Relaxed structures: Au2Ga with Pt on 8 of 16 Au sites

The cell and atoms relaxed within their starting symmetry. The learned potential PET-MAD chose the sites of any additives.

The crystal (Au8Ga8Pt8), relaxed in r2SCAN:
24
Lattice="7.5424 -0.0251 -0.018 3.7324 6.2833 -0.0328 1.8482 -0.0358 8.406" pbc="T T T"
Au 11.166 6.159 0.246
Ga 5.527 1.862 0.749
Pt 7.471 6.151 0.812
Ga 1.874 1.626 1.025
Au 9.476 4.137 1.374
Au 5.401 4.362 1.568
Pt 5.871 0.343 2.715
Au 7.486 2.639 2.674
Au 3.755 2.468 2.836
Pt 1.797 0.428 3.202
Ga 7.568 5.281 3.415
Ga 11.275 5.033 3.699
Ga 5.652 1.78 4.785
Ga 9.225 1.956 5.183
Pt 7.335 3.58 5.28
Pt 9.353 5.565 5.32
Pt 3.743 3.317 5.52
Au 5.561 5.694 5.78
Pt 7.29 1.091 6.775
Au 4.121 0.939 6.974
Ga 8.059 4.668 7.446
Ga 10.786 4.93 7.38
Au 5.679 3.39 7.649
Pt 9.512 2.584 7.819
